Relaxed structures from a DFT study of these cases:
- an In vacancy with added H near the interface of amorphous Al2O3 on amorphous In3GaZn2O8
- an In vacancy near the interface of amorphous Al2O3 on amorphous In3GaZn2O8

They can include metastable forms and reference structures, such as a clean host or a free molecule. Learned potentials proposed many of the starting structures, and made any amorphous part.

A periodic cell (Al52Ga10HIn29O158Zn20), relaxed in r2SCAN:
270
Lattice="11 0 0 0 11 0 0 0 26.1985" pbc="T T T"
O 7.534 9.477 0.246
O 0.329 10.066 0.212
In 8.249 3.52 0.397
In 2.557 3.764 0.643
O 5.554 7.167 0.636
Zn 6.918 0.23 0.83
Zn 3.583 0.353 0.774
O 9.205 5.194 1.039
Ga 5.736 5.276 1.056
In 3.474 7.47 1.106
In 9.382 9.102 1.093
O 5.971 3.197 1.159
O 1.312 7.729 1.162
O 3.855 5.232 1.42
In 0.077 6.032 1.429
Zn 0.05 2.45 1.622
O 9.184 2.256 1.734
O 3.262 9.691 1.75
O 3.288 2.052 1.919
Zn 1.327 9.704 1.966
O 1.03 4.011 2.28
O 9.414 7.507 2.446
O 5.841 0.121 2.456
O 0.86 0.815 2.557
O 8.835 10.522 2.586
Zn 8.439 5.737 2.746
In 5.331 2.138 2.813
O 6.5 5.639 2.79
O 3.914 7.286 3.174
Zn 4.133 5.211 3.421
Ga 10.325 0.117 3.477
Ga 2.334 1.558 3.478
Zn 8.863 2.736 3.561
O 0.538 6.536 3.639
O 0.231 9.46 3.644
In 4.263 9.476 3.593
O 7.152 1.978 3.968
O 9.419 4.516 4.048
O 4.71 3.547 4.223
Ga 10.154 7.754 4.165
O 6.126 8.931 4.247
In 7.25 10.705 4.185
O 3.534 0.393 4.301
In 0.633 4.464 4.335
Zn 2.284 7.15 4.29
O 10.025 1.482 4.622
In 6.402 6.896 4.618
O 2.653 5.319 4.817
O 1.766 2.602 4.89
O 8.51 7.138 5.065
O 2.92 8.729 5.247
Zn 1.149 9.506 5.399
In 6.319 2.884 5.667
O 8.776 10.144 5.651
O 6.818 5.013 5.761
O 10.808 8.133 5.934
O 6.312 0.503 6.013
Zn 4.291 0.529 6.084
In 8.947 5.013 6.101
In 3.162 3.937 6.182
O 0.104 4.882 6.327
O 5.153 6.959 6.336
In 9.172 1.031 6.499
Zn 1.211 1.623 6.536
O 4.503 2.418 6.635
O 8.163 2.957 6.751
O 1.161 10.695 6.873
In 8.82 8.42 6.96
Zn 0.367 6.608 7.101
In 3.843 8.278 7.165
Zn 5.84 5.52 7.407
O 10.643 2.01 7.511
O 4.269 10.315 7.628
O 2.115 2.92 7.721
O 9.353 6.442 7.69
O 1.754 7.796 7.914
In 6.411 10.748 8.036
O 4.168 4.793 8.165
O 7.166 8.748 8.234
Ga 0.927 9.505 8.241
O 8.354 0.572 8.392
In 4.011 2.657 8.728
O 10.167 9.196 8.803
O 5.944 1.765 8.883
In 7.786 2.788 8.868
O 6.836 4.811 8.922
In 0.368 3.083 9.101
Zn 8.587 5.651 9.299
O 4.207 8.073 9.297
O 9.444 3.887 9.702
Zn 2.393 7.5 9.892
O 1.755 9.733 9.878
In 3.883 10.176 9.916
O 3.188 1.179 9.967
In 9.258 0.059 10.18
O 5.975 10.375 10.177
In 4.836 5.297 10.258
Ga 10.219 8.076 10.347
In 6.564 8.308 10.309
O 10.791 1.413 10.393
O 1.829 3.745 10.392
O 8.619 7.193 10.481
O 0.63 6.959 10.592
Zn 1.436 0.505 10.671
O 4.662 3.267 10.75
Zn 5.962 1.573 10.89
O 7.957 1.662 10.873
O 3.179 6.279 11.132
O 6.166 6.489 11.211
Ga 3.009 2.733 11.525
O 9.921 9.535 11.531
In 9.294 2.908 11.84
In 1.437 5.315 11.851
O 3.783 9.799 12.019
Zn 7.909 6.3 12.148
O 2.078 1.328 12.306
O 10.859 4.027 12.448
O 6.687 8.884 12.423
O 8.031 4.458 12.647
O 5.338 1.235 12.681
O 2.914 4.057 12.842
Zn 5.505 10.324 12.75
H 3.85 7.091 13.179
O 10.036 1.397 13.308
Ga 9.934 8.93 13.289
O 8.745 7.487 13.531
In 2.508 9.434 13.541
Ga 0.854 1.416 13.623
O 0.652 8.347 13.702
O 3.483 7.558 13.94
O 0.952 5.639 14.046
Ga 5.909 2.024 14.201
Al 10.984 4.206 14.184
O 5.704 3.866 14.25
Al 7.546 4.162 14.306
Zn 3.878 4.438 14.356
O 7.713 2.369 14.509
In 7.111 8.47 14.47
O 1.337 10.901 14.529
O 6.266 10.378 14.649
O 0.964 2.86 14.75
O 9.414 9.899 14.798
Al 0.768 7.084 14.944
O 9.496 4.442 15.14
In 9.173 1.044 15.214
O 7.305 5.656 15.356
O 3.073 9.333 15.648
Al 3.678 7.616 15.823
O 5.251 1.542 15.918
O 4.066 5.751 15.856
O 10.241 7.236 15.865
O 5.641 7.659 15.885
Al 8.975 5.982 15.972
O 1.962 6.886 16.194
Al 1.844 10.484 16.21
Al 6.134 0.024 16.261
O 3.03 3.511 16.27
Al 9.767 8.939 16.285
Al 5.782 5.828 16.363
Al 1.255 2.618 16.521
O 8.089 8.407 16.574
O 10.414 2.033 16.697
Al 2.388 5.183 16.662
O 7.822 0.353 16.764
O 2.088 1.101 16.839
Al 4.553 2.846 16.942
O 0.296 9.705 16.902
O 0.665 4.317 17.011
O 5.736 4.166 17.212
Al 9.786 3.598 17.309
O 5.501 9.819 17.376
Al 6.551 8.259 17.451
O 8.892 5.179 17.562
O 8.047 2.877 17.774
O 3.877 7.73 17.842
O 6.606 6.406 17.942
Al 7.266 4.442 18.1
O 2.606 10.229 18.191
Al 7.913 1.221 18.305
Al 4.1 9.381 18.337
O 4.208 2.018 18.439
O 2.555 5.297 18.42
Al 0.838 9.614 18.636
Al 2.548 1.107 18.68
O 1.438 2.567 18.736
Al 2.71 6.957 18.922
Al 1.1 4.373 19.042
O 10.207 3.499 19.133
O 1.327 7.998 19.137
O 6.469 0.615 19.151
O 6.826 8.558 19.218
O 10.15 9.101 19.249
O 9.322 0.881 19.333
O 0.044 5.761 19.435
O 0.797 0.21 19.515
Al 10.881 1.854 19.475
Al 7.2 6.823 19.668
O 7.48 4.744 19.855
Al 9.427 5.043 19.908
Al 10.655 7.447 19.886
Al 5.068 1.559 19.954
O 8.913 6.817 20.008
O 4.526 9.372 20.131
Al 9.462 10.357 20.241
Al 6.372 10.01 20.267
O 3.336 0.891 20.387
O 3.415 6.795 20.532
O 1.83 4.309 20.871
O 5.919 6.415 20.855
O 5.889 2.855 20.96
O 7.957 10.226 21.061
O 0.434 1.911 21.226
Al 6.119 4.66 21.303
Al 4.808 7.784 21.288
Al 0.945 0.199 21.418
O 5.554 0.385 21.376
O 2.067 9.834 21.538
Al 3.783 10.502 21.471
O 9.808 4.648 21.607
Al 2.919 5.505 21.619
O 0.128 7.451 21.606
O 10.403 10.415 21.712
O 6.147 8.803 21.968
Al 1.348 3.103 22.063
O 4.34 4.596 22.202
Al 6.477 1.703 22.294
Al 1.676 8.162 22.379
Al 0.077 5.77 22.499
O 3.6 8.267 22.582
O 8.142 2.292 22.686
Al 7.534 9.589 22.65
O 7.156 4.861 22.822
O 1.856 6.304 22.782
O 2.736 2.42 22.995
Al 8.792 4.09 22.954
O 0.606 4.044 23.313
O 3.958 10.921 23.29
O 0.983 0.422 23.421
Al 10.438 10.02 23.414
Al 4.113 3.413 23.508
O 8.959 8.917 23.467
O 7.006 0.092 23.573
O 5.558 2.396 23.687
O 9.799 5.905 23.757
Al 2.618 0.861 23.867
O 0.715 8.807 23.858
O 4.968 6.429 24.107
Al 6.521 5.759 24.234
Al 4.103 7.898 24.213
Al 8.495 1.486 24.257
Al 9.216 7.393 24.413
Al 5.382 10.799 24.353
O 9.804 0.326 24.565
O 9.309 3.372 24.595
O 7.519 7.119 24.837
O 5.342 9.095 24.822
Al 0.043 3.849 24.949
O 3.979 3.395 25.296
Al 0.5 0.608 25.364
O 2.778 8.042 25.352
O 2.32 0.62 25.549
Al 5.658 2.589 25.597
O 6.569 4.606 25.581
Al 0.98 8.407 25.625
O 7.433 1.785 25.664
O 5.16 0.763 25.837
O 10.222 7.767 25.812
Al 6.512 8.21 25.825
O 0.424 2.333 25.86
O 0.981 4.953 25.966

A periodic cell (Al52Ga10HIn29O158Zn20), relaxed in r2SCAN:
270
Lattice="11 0 0 0 11 0 0 0 26.1985" pbc="T T T"
O 0.362 10.125 0.207
In 8.304 3.507 0.317
O 7.529 9.455 0.256
In 2.543 3.777 0.611
O 5.579 7.121 0.617
Zn 3.552 0.389 0.776
Zn 6.884 0.199 0.855
O 9.24 5.197 1.008
Ga 5.739 5.233 1.057
In 3.501 7.474 1.108
In 9.387 9.146 1.125
O 5.953 3.181 1.16
O 1.346 7.772 1.184
O 3.856 5.23 1.42
In 0.096 6.075 1.433
Zn 0.041 2.51 1.579
O 9.177 2.28 1.725
O 3.274 9.72 1.743
O 3.284 2.085 1.916
Zn 1.336 9.742 1.965
O 1.031 4.042 2.282
O 5.831 0.126 2.484
O 0.854 0.866 2.543
O 9.4 7.526 2.46
O 8.826 10.565 2.591
Zn 8.446 5.737 2.699
In 5.315 2.149 2.827
O 6.512 5.631 2.785
O 3.945 7.31 3.173
Zn 4.126 5.23 3.412
Ga 10.329 0.169 3.464
Ga 2.322 1.598 3.469
Zn 8.853 2.777 3.541
O 0.55 6.58 3.641
O 0.225 9.506 3.635
In 4.282 9.521 3.58
O 7.148 2.009 3.958
O 9.421 4.551 4.037
O 4.698 3.57 4.238
Ga 10.15 7.782 4.168
In 7.26 10.736 4.201
O 3.547 0.448 4.284
In 0.632 4.502 4.325
Zn 2.304 7.19 4.284
O 6.135 8.961 4.261
O 10.021 1.527 4.616
In 6.409 6.918 4.59
O 2.654 5.356 4.816
O 1.765 2.633 4.894
O 8.507 7.174 5.084
O 2.933 8.779 5.231
Zn 1.156 9.54 5.39
In 6.337 2.904 5.67
O 6.828 5.032 5.743
O 8.783 10.181 5.66
O 10.81 8.175 5.926
O 6.325 0.554 6.013
Zn 4.296 0.567 6.069
In 3.182 3.938 6.135
In 8.954 5.055 6.089
O 0.106 4.922 6.314
O 5.157 6.981 6.31
In 9.198 1.066 6.497
Zn 1.214 1.669 6.548
O 4.519 2.449 6.65
O 8.183 2.992 6.749
O 1.141 10.741 6.864
In 8.822 8.455 6.962
Zn 0.385 6.649 7.077
In 3.88 8.325 7.154
Zn 5.855 5.545 7.373
O 10.649 2.076 7.521
O 4.283 10.365 7.606
O 2.124 2.977 7.719
O 9.374 6.481 7.686
O 1.77 7.846 7.883
In 6.418 10.803 8.034
O 4.209 4.823 8.194
O 7.175 8.806 8.237
Ga 0.937 9.55 8.237
O 8.372 0.609 8.386
In 4.004 2.686 8.737
O 10.184 9.227 8.818
O 5.963 1.83 8.885
In 7.826 2.812 8.863
O 6.877 4.851 8.909
In 0.405 3.135 9.121
Zn 8.637 5.683 9.295
O 4.269 8.136 9.278
O 9.472 3.918 9.702
Zn 2.385 7.595 9.841
O 3.204 1.186 9.93
O 1.766 9.767 9.881
In 3.897 10.203 9.905
In 9.294 0.076 10.164
In 5.008 5.272 10.178
O 5.981 10.452 10.19
In 6.531 8.356 10.287
O 10.824 1.438 10.374
O 1.872 3.881 10.386
Ga 10.231 8.102 10.365
O 8.616 7.239 10.46
O 0.653 6.994 10.63
Zn 1.488 0.564 10.69
O 4.665 3.299 10.776
Zn 5.966 1.576 10.879
O 7.972 1.67 10.863
O 3.265 6.344 11.142
O 6.13 6.554 11.246
O 9.954 9.568 11.538
Ga 3.01 2.9 11.601
In 9.299 2.912 11.833
H 3.702 6.868 11.841
In 1.381 5.385 11.888
O 3.818 9.749 12.032
Zn 7.916 6.348 12.113
O 2.085 1.469 12.292
O 10.908 3.961 12.426
O 6.681 8.941 12.412
O 8.036 4.496 12.559
O 5.316 1.285 12.676
Zn 5.504 10.383 12.775
O 2.932 4.23 12.892
O 10.035 1.407 13.324
Ga 9.95 8.978 13.301
O 8.72 7.555 13.488
Ga 0.874 1.38 13.635
In 2.595 9.189 13.552
O 0.643 8.304 13.726
Zn 4.075 5.271 13.967
O 0.866 5.633 14.036
O 3.552 7.256 13.965
O 5.672 4.081 14.126
Ga 5.774 2.232 14.158
Al 7.561 4.236 14.234
Al 10.975 4.153 14.165
O 1.421 10.825 14.424
O 7.615 2.441 14.461
In 7.067 8.441 14.471
O 6.191 10.33 14.638
O 0.937 2.82 14.78
O 9.429 9.94 14.802
O 9.445 4.45 15.009
Al 0.727 7.048 14.981
In 9.089 1.103 15.193
O 7.31 5.692 15.347
O 3.059 9.255 15.642
O 5.188 1.591 15.842
Al 3.661 7.545 15.841
O 10.184 7.222 15.87
O 5.63 7.632 15.905
O 4.07 5.698 15.958
Al 8.987 5.908 15.962
Al 1.812 10.436 16.137
Al 6.059 0.055 16.211
O 1.928 6.814 16.214
Al 9.737 8.943 16.271
O 2.93 3.446 16.42
Al 5.798 5.799 16.389
Al 1.236 2.59 16.556
O 8.052 8.488 16.567
O 7.739 0.399 16.726
O 10.356 2.007 16.709
Al 2.393 5.121 16.678
O 2.012 1.026 16.832
Al 4.5 2.847 16.937
O 0.294 9.656 16.881
O 0.581 4.276 17.07
O 5.747 4.124 17.215
Al 9.779 3.537 17.421
Al 6.534 8.272 17.441
O 5.469 9.837 17.36
O 8.877 5.11 17.537
O 8.038 2.833 17.855
O 6.624 6.385 17.95
O 3.869 7.713 17.852
Al 7.263 4.398 18.122
O 2.597 10.187 18.207
Al 7.889 1.166 18.315
Al 4.098 9.363 18.348
O 4.205 1.933 18.407
O 2.52 5.275 18.441
Al 0.832 9.575 18.621
Al 2.526 1.05 18.662
O 1.407 2.513 18.744
Al 2.701 6.933 18.919
Al 1.081 4.338 19.056
O 1.308 7.957 19.137
O 6.466 0.558 19.19
O 10.181 3.455 19.229
O 6.814 8.545 19.212
O 9.31 0.824 19.335
O 10.142 9.061 19.251
O 0.782 0.161 19.53
Al 10.87 1.801 19.505
O 0.016 5.712 19.497
Al 7.196 6.814 19.66
Al 5.044 1.503 19.934
O 7.482 4.71 19.878
Al 10.653 7.414 19.907
Al 9.409 5.017 20.001
O 8.9 6.795 20.04
O 4.528 9.344 20.145
Al 6.374 9.972 20.294
Al 9.463 10.309 20.256
O 3.332 0.845 20.386
O 3.421 6.772 20.524
O 5.916 6.389 20.843
O 5.864 2.825 20.925
O 1.842 4.265 20.86
O 7.963 10.178 21.09
O 0.431 1.873 21.248
Al 6.096 4.639 21.286
Al 4.805 7.753 21.285
Al 0.942 0.161 21.424
O 5.541 0.347 21.409
Al 3.773 10.458 21.492
Al 2.927 5.47 21.594
O 0.136 7.421 21.625
O 2.062 9.802 21.556
O 9.748 4.659 21.719
O 10.404 10.378 21.729
O 6.159 8.751 21.966
Al 1.369 3.066 22.063
O 4.346 4.562 22.184
Al 6.411 1.699 22.252
Al 1.689 8.133 22.394
Al 0.128 5.752 22.544
O 3.619 8.26 22.583
O 8.104 2.146 22.693
Al 7.557 9.492 22.662
O 7.138 4.777 22.808
O 1.909 6.292 22.769
Al 8.7 3.877 22.908
O 2.763 2.378 22.97
O 0.673 4.043 23.296
O 3.942 10.88 23.323
O 0.975 0.399 23.444
Al 10.47 9.991 23.435
Al 4.114 3.392 23.503
O 8.995 8.865 23.483
O 7.017 10.97 23.64
O 5.555 2.357 23.679
Al 2.611 0.851 23.879
O 0.742 8.783 23.878
O 10.117 5.961 23.974
O 5.007 6.397 24.077
Al 8.331 1.211 24.236
Al 6.552 5.711 24.227
Al 4.118 7.851 24.209
Al 5.361 10.739 24.382
Al 9.296 7.379 24.479
O 9.784 0.282 24.571
O 9.273 3.505 24.558
O 7.574 7.064 24.828
O 5.359 9.037 24.826
Al 10.978 4.067 24.899
O 3.99 3.394 25.284
Al 0.468 0.695 25.361
O 2.804 8.032 25.358
O 2.296 0.742 25.567
Al 5.657 2.577 25.604
O 6.572 4.559 25.572
O 7.424 1.748 25.662
Al 1.007 8.439 25.651
O 5.15 0.737 25.842
O 0.347 2.442 25.812
Al 6.548 8.161 25.817
O 10.237 7.836 25.892
O 1.028 5.025 25.977

A periodic cell (Al52Ga10HIn29O158Zn20), relaxed in r2SCAN:
270
Lattice="11 0 0 0 11 0 0 0 26.1985" pbc="T T T"
O 0.366 10.126 0.208
In 8.304 3.51 0.313
O 7.528 9.455 0.257
In 2.54 3.766 0.609
O 5.576 7.119 0.617
Zn 3.56 0.383 0.779
Zn 6.886 0.201 0.853
O 9.247 5.197 1.002
Ga 5.736 5.231 1.058
In 3.498 7.466 1.107
In 9.386 9.146 1.126
O 5.954 3.18 1.156
O 1.344 7.771 1.188
O 3.853 5.222 1.417
In 0.101 6.07 1.434
Zn 0.034 2.508 1.583
O 9.169 2.281 1.725
O 3.271 9.711 1.739
O 3.28 2.077 1.919
Zn 1.332 9.745 1.968
O 1.028 4.04 2.283
O 5.824 0.134 2.477
O 0.843 0.863 2.546
O 9.394 7.527 2.46
O 8.82 10.566 2.588
Zn 8.447 5.737 2.689
In 5.315 2.154 2.823
O 6.517 5.626 2.777
O 3.935 7.296 3.174
Zn 4.098 5.214 3.41
Ga 10.318 0.169 3.469
Ga 2.316 1.593 3.471
Zn 8.835 2.775 3.54
O 0.536 6.571 3.642
O 0.215 9.503 3.64
In 4.269 9.505 3.579
O 7.138 2.005 3.977
O 9.413 4.547 4.034
O 4.688 3.566 4.23
Ga 10.144 7.778 4.167
O 6.133 8.949 4.223
In 7.244 10.729 4.191
O 3.512 0.415 4.287
In 0.62 4.489 4.329
Zn 2.29 7.176 4.28
O 10.001 1.525 4.621
In 6.397 6.909 4.578
O 2.636 5.343 4.817
O 1.747 2.626 4.892
O 8.5 7.171 5.082
O 2.919 8.759 5.233
Zn 1.147 9.536 5.389
In 6.294 2.909 5.674
O 6.811 5.032 5.738
O 8.767 10.181 5.657
O 10.803 8.167 5.933
O 6.301 0.526 6.008
Zn 4.269 0.531 6.067
In 8.933 5.058 6.079
In 3.155 3.948 6.171
O 0.082 4.916 6.322
O 5.178 7.016 6.316
In 9.14 1.081 6.491
Zn 1.184 1.645 6.529
O 4.473 2.407 6.622
O 8.133 3.009 6.776
In 8.809 8.455 6.945
O 1.167 10.718 6.874
Zn 0.366 6.641 7.088
In 3.854 8.304 7.149
Zn 5.851 5.565 7.376
O 10.621 2.027 7.516
O 4.27 10.329 7.624
O 2.087 2.936 7.717
O 9.345 6.484 7.694
O 1.763 7.831 7.905
In 6.398 10.802 8.03
O 4.16 4.78 8.074
O 7.174 8.802 8.247
Ga 0.926 9.536 8.244
O 8.338 0.612 8.385
In 3.975 2.638 8.71
O 10.159 9.231 8.808
O 5.938 1.821 8.873
In 7.763 2.839 8.885
O 6.771 4.934 9.005
In 0.365 3.106 9.097
Zn 8.593 5.677 9.28
O 4.281 8.079 9.295
O 9.432 3.921 9.685
O 3.196 1.147 9.929
Zn 2.366 7.553 9.865
O 1.755 9.736 9.891
In 3.889 10.171 9.918
In 4.783 5.301 10.11
In 9.274 0.097 10.15
O 5.976 10.444 10.186
Ga 10.174 8.117 10.349
In 6.579 8.395 10.286
O 10.813 1.429 10.389
O 1.83 3.8 10.373
O 8.532 7.243 10.475
O 0.573 6.994 10.596
Zn 1.48 0.548 10.691
O 4.63 3.302 10.721
Zn 5.946 1.58 10.882
O 7.956 1.687 10.865
O 3.168 6.279 11.018
O 6.024 6.527 11.341
O 9.896 9.569 11.532
Ga 3.006 2.872 11.575
In 9.304 2.913 11.831
In 1.409 5.386 11.833
H 5.424 6.956 11.98
O 3.79 9.797 12.033
Zn 8.068 6.343 12.171
O 2.079 1.461 12.291
O 10.884 4.022 12.4
O 6.541 8.844 12.426
O 8.017 4.505 12.543
O 5.302 1.304 12.68
O 2.959 4.234 12.849
Zn 5.475 10.391 12.798
O 10.039 1.422 13.322
Ga 9.981 9.005 13.307
O 8.745 7.589 13.503
In 2.62 9.143 13.548
Ga 0.878 1.369 13.641
O 0.658 8.294 13.715
Zn 4.054 5.314 13.947
O 0.921 5.632 14.031
O 3.625 7.277 14.008
O 5.671 4.107 14.13
Al 10.995 4.173 14.141
Ga 5.769 2.256 14.151
Al 7.557 4.249 14.229
O 1.419 10.809 14.414
O 7.617 2.457 14.451
In 7.077 8.452 14.482
O 6.232 10.349 14.63
O 0.952 2.832 14.758
O 9.451 9.956 14.806
O 9.457 4.477 14.97
Al 0.741 7.042 14.979
In 9.086 1.118 15.19
O 7.322 5.71 15.336
O 3.073 9.267 15.647
O 5.196 1.599 15.836
O 10.2 7.227 15.868
Al 3.681 7.557 15.865
O 5.65 7.64 15.923
O 4.08 5.703 15.973
Al 9.003 5.913 15.951
Al 1.819 10.441 16.126
Al 6.071 0.066 16.207
O 1.939 6.825 16.22
Al 9.755 8.949 16.273
O 2.938 3.451 16.415
Al 5.81 5.804 16.386
Al 1.244 2.599 16.54
O 8.069 8.502 16.57
O 7.747 0.413 16.726
O 10.364 2.022 16.691
Al 2.408 5.13 16.678
O 2.014 1.033 16.823
Al 4.51 2.856 16.931
O 0.308 9.661 16.884
O 0.59 4.279 17.07
O 5.765 4.127 17.209
Al 9.793 3.539 17.43
Al 6.551 8.28 17.446
O 5.483 9.848 17.358
O 8.889 5.109 17.521
O 8.052 2.838 17.863
O 3.88 7.724 17.858
O 6.641 6.385 17.952
Al 7.277 4.407 18.121
O 2.608 10.2 18.212
Al 7.898 1.172 18.319
Al 4.11 9.376 18.348
O 4.216 1.941 18.402
O 2.53 5.281 18.442
Al 0.845 9.583 18.623
Al 2.536 1.059 18.657
O 1.416 2.516 18.749
Al 2.71 6.939 18.922
Al 1.093 4.342 19.056
O 1.319 7.964 19.141
O 6.476 0.563 19.192
O 10.193 3.459 19.234
O 6.824 8.549 19.215
O 9.32 0.829 19.336
O 10.152 9.065 19.251
O 0.788 0.165 19.537
Al 10.881 1.805 19.513
O 0.025 5.717 19.496
Al 7.207 6.816 19.662
Al 5.053 1.51 19.931
O 7.496 4.716 19.878
Al 10.664 7.419 19.908
Al 9.42 5.022 20.008
O 8.911 6.799 20.043
O 4.538 9.351 20.147
Al 6.383 9.977 20.296
Al 9.474 10.313 20.256
O 3.343 0.854 20.382
O 3.429 6.776 20.525
O 5.925 6.393 20.844
O 5.873 2.832 20.922
O 1.849 4.269 20.862
O 7.972 10.182 21.09
O 0.437 1.876 21.255
Al 6.105 4.644 21.286
Al 4.812 7.758 21.286
Al 0.948 0.164 21.43
O 5.55 0.353 21.41
Al 3.781 10.468 21.489
Al 2.935 5.475 21.595
O 0.146 7.424 21.626
O 2.072 9.809 21.558
O 9.758 4.661 21.724
O 10.411 10.379 21.732
O 6.167 8.756 21.967
Al 1.377 3.071 22.066
O 4.353 4.565 22.183
Al 6.417 1.706 22.251
Al 1.698 8.137 22.395
Al 0.137 5.756 22.549
O 3.626 8.261 22.585
O 8.111 2.147 22.694
Al 7.565 9.495 22.662
O 7.146 4.78 22.808
O 1.918 6.296 22.772
Al 8.707 3.878 22.909
O 2.769 2.379 22.97
O 0.682 4.047 23.3
O 3.949 10.884 23.321
O 0.982 0.402 23.448
Al 10.476 9.991 23.438
Al 4.119 3.396 23.503
O 9.002 8.865 23.484
O 7.024 10.968 23.642
O 5.561 2.362 23.678
Al 2.619 0.854 23.881
O 0.748 8.785 23.879
O 10.124 5.964 23.977
O 5.011 6.396 24.077
Al 8.335 1.209 24.236
Al 6.556 5.712 24.227
Al 4.12 7.848 24.211
Al 5.367 10.737 24.381
Al 9.298 7.38 24.481
O 9.79 0.284 24.572
O 9.28 3.507 24.559
O 7.577 7.065 24.829
O 5.359 9.035 24.828
Al 10.983 4.07 24.901
O 3.993 3.392 25.283
Al 0.474 0.696 25.362
O 2.804 8.027 25.359
O 2.303 0.743 25.57
Al 5.66 2.576 25.602
O 6.575 4.56 25.572
O 7.428 1.749 25.66
Al 1.009 8.44 25.653
O 5.154 0.737 25.839
O 0.353 2.444 25.816
Al 6.548 8.159 25.819
O 10.238 7.839 25.892
O 1.035 5.027 25.978
